Relaxed crystal structures

Pu2B3C2 (Cmmm), relaxed in r2SCAN:
{"group": "Cmmm", "cell": {"a": 3.434, "b": 13.502, "c": 3.721}, "sites": [["Pu", "4i", 0, 0.1282, 0], ["B", "2c", 0.5, 0, 0.5], ["B", "4j", 0, 0.2818, 0.5], ["C", "4j", 0, 0.3932, 0.5]]}
